Relaxed surfaces of K2SbOF5 (P31)

Miller indices refer to the conventional cell with roughly a = 5.8 Å, c = 13.9 Å. A slab's termination, or an adsorbate's site, needn't be the most stable one. Unless it was free, the lattice is the bulk crystal's, which may come from another functional.

A (0001) slab (15 F, 6 K, 3 O and 3 Sb atoms), relaxed in r2SCAN+rVV10 with the first 9 atoms held:
27
Lattice="5.7932 0 0 -2.8966 5.017 0 0 0 27.6408" pbc="T T F"
K -0.06 3.311 12.421
F 4.394 0.878 12.72
F 2.941 3.469 12.662
F 1.218 0.779 12.973
Sb 2.676 4.925 13.942
O 1.292 4.088 14.799
F -1.632 4.157 14.933
F -0.174 1.548 14.983
K 2.77 1.607 15.22
F 1.339 0.669 7.939
F 4.401 0.673 7.971
K -0.013 3.438 8.041
F 2.881 3.498 8.354
Sb -0.012 0.197 9.258
O 0.004 1.812 10.124
F -1.474 4.371 10.275
F 1.475 4.354 10.292
K 2.866 1.778 10.66
K 0.087 3.296 17.146
F 1.325 0.804 17.259
F 2.836 3.343 17.37
F 4.529 0.651 17.59
Sb -2.681 4.873 18.578
O -1.251 4.116 19.426
F 0.139 1.524 19.559
F 1.689 4.147 19.669
K 3.088 1.555 19.787

A (10-11) slab (45 F, 18 K, 9 O and 9 Sb atoms), relaxed in r2SCAN+rVV10 with the first 35 atoms held:
81
Lattice="5.7932 0 0 2.8966 14.7983 0 0 0 30.4169" pbc="T T F"
F 4.394 8.966 12.5
F 5.619 11.322 12.638
F 7.011 9.17 12.68
K 2.77 11.565 12.662
F 1.427 6.22 13.107
F 4.416 6.158 13.129
K 2.897 3.477 13.16
F 5.859 4.05 13.197
Sb 5.573 9.786 13.827
F 7.112 13.254 14.116
F 3.009 0.834 14.215
K 5.913 1.129 14.246
F 4.51 13.497 14.36
K 2.837 7.808 14.83
F 5.837 8.088 14.763
O 4.188 10.309 14.905
F 7.058 10.458 14.886
O 2.895 5.186 15.433
Sb 5.983 14.134 15.45
K 5.8 5.568 15.614
F 4.357 2.863 15.746
F 1.534 2.796 15.761
K 2.956 12.173 16.404
F 1.643 0.051 16.537
F 5.732 12.474 16.453
O 7.4 14.676 16.475
Sb 2.927 3.831 16.664
F 1.497 7.265 17.22
F 4.114 7.469 17.4
F 2.722 9.621 17.357
K 5.667 9.864 17.382
F 1.519 4.457 17.849
F 4.324 4.519 17.826
K 5.794 1.776 17.88
F 2.962 2.35 17.917
F 7.409 10.394 7.829
F 2.84 12.835 7.884
F 4.275 10.694 8.071
K 5.737 13.07 8.195
Sb 2.756 11.312 9.078
F 1.318 0.078 9.388
F 5.792 2.442 9.445
F 4.434 0.273 9.662
K 2.966 2.744 9.743
F 2.982 9.599 10.032
K 5.757 9.536 10.163
O 7.17 11.884 10.153
F 4.188 12.018 10.221
Sb 5.94 0.955 10.679
O 5.8 6.934 10.741
F 1.485 4.568 11.047
F 4.396 4.51 11.069
K 2.907 7.244 11.077
O 1.552 1.55 11.7
K 5.836 13.835 11.737
F 2.832 14.116 11.723
F 4.507 1.688 11.787
Sb 5.823 5.531 11.923
Sb 2.672 8.099 18.57
F 4.254 11.621 18.815
F 3.108 14.047 18.948
K 5.992 14.305 18.957
F 7.49 11.927 19.062
K 5.706 6.197 19.4
F 2.932 6.384 19.476
O 7.013 8.618 19.555
F 4.17 8.778 19.578
Sb 3.178 12.542 20.189
K 2.896 3.835 20.339
F 4.453 1.377 20.378
F 1.421 1.461 20.371
O 5.757 3.83 20.447
K 5.966 10.568 20.919
F 2.891 10.88 21.131
O 4.686 13.057 21.097
F 7.52 13.306 21.209
Sb 5.811 2.307 21.478
K 2.879 0.234 22.419
F 5.873 0.676 22.48
F 4.34 2.744 22.645
F 1.465 2.842 22.635

A (10-12) slab (45 F, 18 K, 9 O and 9 Sb atoms), relaxed in r2SCAN+rVV10 with the first 33 atoms held:
81
Lattice="5.7932 0 0 0 17.1611 0 0 0 28.9397" pbc="T T F"
F 4.51 14.767 12.151
K 0.001 2.529 12.312
F 2.962 3.071 12.505
F 0.113 16.86 12.6
K 3.016 17.134 12.71
F 1.519 5.116 13.02
F 4.324 5.182 13.015
F 1.497 7.988 13.187
F 4.114 8.135 13.416
Sb 0.19 15.079 13.375
K 2.956 12.932 13.753
F 5.732 13.207 13.882
F 2.722 10.216 13.967
K 5.667 10.443 14.058
O 1.607 15.318 14.509
F 1.46 1.228 14.63
F 4.43 1.16 14.625
F 4.54 15.468 14.616
Sb 2.676 8.412 14.689
O 5.791 3.547 14.968
K 5.733 6.234 15.109
F 2.941 6.522 15.122
K 2.903 3.866 15.246
Sb 0.03 1.906 15.779
O 1.292 8.618 15.869
F 4.161 8.767 15.891
F 4.215 11.667 15.92
F 1.613 11.833 16.221
K 2.897 16.757 16.382
F 0.065 0.137 16.576
F 3.009 13.926 16.67
K 0.12 14.201 16.781
F 1.427 2.248 17.085
F 4.127 0.104 7.78
F 1.466 0.3 8.126
F 2.86 2.447 8.47
K 0.036 2.68 8.802
F 4.511 10.816 9.06
Sb 2.999 0.673 9.227
F 1.368 10.999 9.39
F 2.805 15.925 9.737
F 5.739 13.122 9.846
K 0.005 15.926 9.848
K 2.844 13.229 10.128
O 4.386 0.978 10.397
F 1.583 1.054 10.535
Sb 5.648 11.284 10.536
F 1.506 4.077 10.582
F 4.375 4.146 10.578
O 2.901 6.521 10.939
F 0.068 9.363 10.943
K 2.855 9.225 11.108
K 0.003 6.756 11.351
Sb 2.924 4.843 11.686
O 4.264 11.528 11.72
F 1.285 11.619 11.831
F 1.314 14.586 11.845
F 4.397 2.165 17.073
F 4.415 5.139 17.174
F 1.167 5.259 17.507
Sb 3.089 12.154 17.477
K 0.054 10.052 17.694
F 2.83 10.273 17.946
K 2.686 7.431 18.184
F 5.62 7.384 18.155
O 4.581 12.408 18.508
F 1.498 15.61 18.605
F 4.258 15.69 18.633
F 1.62 12.582 18.65
Sb 5.501 5.512 18.789
K 2.731 3.441 19.171
F 5.77 3.597 19.151
O 2.807 0.797 19.343
K 5.726 0.891 19.304
O 4.001 5.726 19.798
Sb 2.847 16.212 19.923
F 1.162 5.902 19.973
K 5.698 13.98 20.323
F 2.893 14.365 20.436
F 1.365 16.318 21.153
F 4.288 16.394 21.19

A (10-13) slab (60 F, 24 K, 12 O and 12 Sb atoms), relaxed in r2SCAN+rVV10 with the first 42 atoms held:
108
Lattice="5.7932 0 0 2.8966 20.5026 0 0 0 28.6661" pbc="T T F"
O 5.791 0.967 12.05
K 2.903 1.224 12.387
F 2.722 7.702 12.394
F 5.906 14.485 12.372
K 5.667 7.906 12.528
K 3.016 14.732 12.535
Sb 2.927 19.701 12.519
K 5.733 3.573 12.722
Sb 2.676 5.79 12.743
K 2.956 10.406 12.723
K 5.794 17.317 12.653
F 2.941 3.853 12.792
Sb 5.983 12.586 12.778
F 5.732 10.651 12.904
F 2.962 17.809 12.949
O 1.292 5.758 13.94
O 7.4 12.595 13.938
F 7.313 19.711 13.859
F 4.324 19.776 13.868
F 4.161 5.9 13.992
F 4.54 12.721 14.073
F 4.394 1.99 14.593
F 4.215 8.737 14.596
F 4.43 15.515 14.648
F 7.254 15.581 14.665
F 1.218 2.089 14.847
F 1.613 8.84 14.924
O 5.791 17.787 15.457
F 5.619 4.019 15.801
F 3.009 10.802 15.779
K 2.903 18.044 15.794
K 2.77 4.223 15.934
K 5.913 11.049 15.942
Sb 5.823 16.018 15.926
Sb 5.573 2.107 16.15
K 5.852 6.723 16.13
K 2.897 13.633 16.059
K 5.733 20.393 16.129
F 0.044 0.169 16.199
Sb 3.087 8.903 16.185
F 2.836 6.968 16.311
F 5.859 14.126 16.356
F 4.52 9.33 7.713
F 4.141 16.044 7.725
F 1.509 2.409 7.813
F 4.356 2.396 7.807
F 1.379 9.431 8.076
F 7.276 16.135 8.118
O 2.951 4.73 8.667
F 2.883 18.157 8.923
Sb 2.937 2.925 9.001
K 5.825 4.865 9.001
F 5.75 11.417 8.953
K 2.859 11.459 9.223
K 5.834 18.291 9.216
F 5.869 7.51 9.26
Sb 5.657 9.474 9.253
F 2.828 14.261 9.332
Sb 3.018 16.235 9.268
K 5.83 0.779 9.383
F 2.94 0.991 9.441
K 2.867 7.326 9.4
K 5.823 14.194 9.503
F 1.555 2.913 10.394
F 4.328 2.928 10.387
O 4.27 9.472 10.46
O 4.411 16.269 10.468
F 7.086 9.54 10.593
F 7.4 16.302 10.631
F 1.495 5.692 11.18
F 7.121 12.439 11.183
F 7.327 19.191 11.232
F 4.347 19.265 11.237
F 4.116 5.779 11.437
F 4.518 12.535 11.497
F 4.394 16.001 17.239
O 4.171 2.078 17.323
O 4.523 8.929 17.319
F 7.234 16.073 17.257
F 1.264 2.219 17.389
F 1.635 9.059 17.456
F 1.278 5.114 17.919
F 4.435 18.866 17.902
F 7.339 11.947 18.009
F 4.303 12.038 18.046
F 6.979 18.923 18.266
F 4.558 5.268 18.355
O 2.839 14.125 19.16
K 5.761 14.272 19.184
F 2.734 0.372 19.315
F 5.999 7.224 19.279
K 5.591 0.464 19.408
K 3.109 7.29 19.418
K 5.789 10.007 19.387
Sb 2.896 12.301 19.409
K 3.003 3.141 19.465
F 5.781 16.963 19.539
Sb 6.057 5.27 19.619
F 2.953 10.371 19.579
K 2.739 16.811 19.56
Sb 5.512 18.919 19.565
F 5.724 3.337 19.691
O 1.813 5.276 20.577
F 7.217 12.154 20.641
O 4.004 18.919 20.585
F 4.336 12.243 20.683
F 6.96 19.052 20.81
F 4.666 5.557 20.899

A (10-10) slab (45 F, 18 K, 9 O and 9 Sb atoms), relaxed in r2SCAN+rVV10 with the first 27 atoms held:
81
Lattice="5.7932 0 0 0 13.9219 0 0 0 29.1558" pbc="T T F"
O 5.791 10.268 12.797
K 2.903 10.689 12.837
K 2.77 1.408 13.044
F 5.619 1.171 13.104
F 0.113 5.761 13.126
K 3.016 6.049 13.056
F 1.319 3.49 13.839
F 4.394 12.829 13.773
F 4.43 8.131 13.915
F 1.46 8.189 13.879
F 1.218 13.082 13.873
F 4.51 3.801 13.986
Sb 0.03 9.411 14.415
Sb 5.573 0.129 14.744
Sb 0.19 4.77 14.796
F 4.416 10.402 15.316
F 1.427 10.452 15.275
F 1.264 1.12 15.512
O 4.188 0.986 15.58
O 1.607 5.627 15.577
F 4.54 5.812 15.576
F 0.065 8.442 16.095
F 0.044 12.771 16.2
F 5.732 3.548 16.303
K 2.897 7.89 16.255
K 2.956 3.249 16.359
K 2.837 12.53 16.357
O 2.89 10.295 7.744
K 5.778 10.838 7.965
F 2.853 1.163 8.095
F 2.852 5.722 8.118
K 5.752 1.479 8.333
K 0.036 6.066 8.287
F 1.515 12.869 8.745
F 4.209 3.518 8.823
F 1.437 8.155 8.905
F 4.352 8.16 8.858
F 4.23 13.075 8.92
F 1.522 3.738 9.034
Sb 2.901 9.385 9.326
Sb 2.742 0.106 9.716
Sb 3.016 4.736 9.776
F 4.308 10.409 10.236
F 1.524 10.419 10.267
F 4.204 1.117 10.534
O 1.366 0.983 10.562
O 4.416 5.628 10.558
F 1.569 5.763 10.584
F 2.916 8.425 11.025
K 5.758 7.945 11.242
F 2.972 12.755 11.182
F 2.821 3.523 11.296
K 0.028 3.274 11.412
K 5.766 12.513 11.355
K 0.007 10.652 17.83
O 2.902 10.349 17.9
K 5.626 1.388 18.017
K 0.168 6.025 18.039
F 2.668 1.191 18.138
F 3.076 5.799 18.162
F 4.227 3.488 18.83
F 1.477 12.82 18.78
F 1.527 8.172 18.882
F 4.334 8.219 18.864
F 4.08 13.115 18.87
F 1.658 3.858 18.985
Sb 2.914 9.431 19.484
Sb 2.631 0.145 19.779
Sb 3.15 4.797 19.832
F 1.443 10.34 20.395
F 4.377 10.381 20.367
O 1.163 0.934 20.541
F 4.124 1.126 20.516
O 4.66 5.572 20.53
F 1.719 5.861 20.576
K 5.778 7.807 21.095
F 2.95 8.38 21.087
K 5.647 12.563 21.059
K 0.135 3.202 21.162
F 2.913 12.744 21.171
F 2.862 3.546 21.277
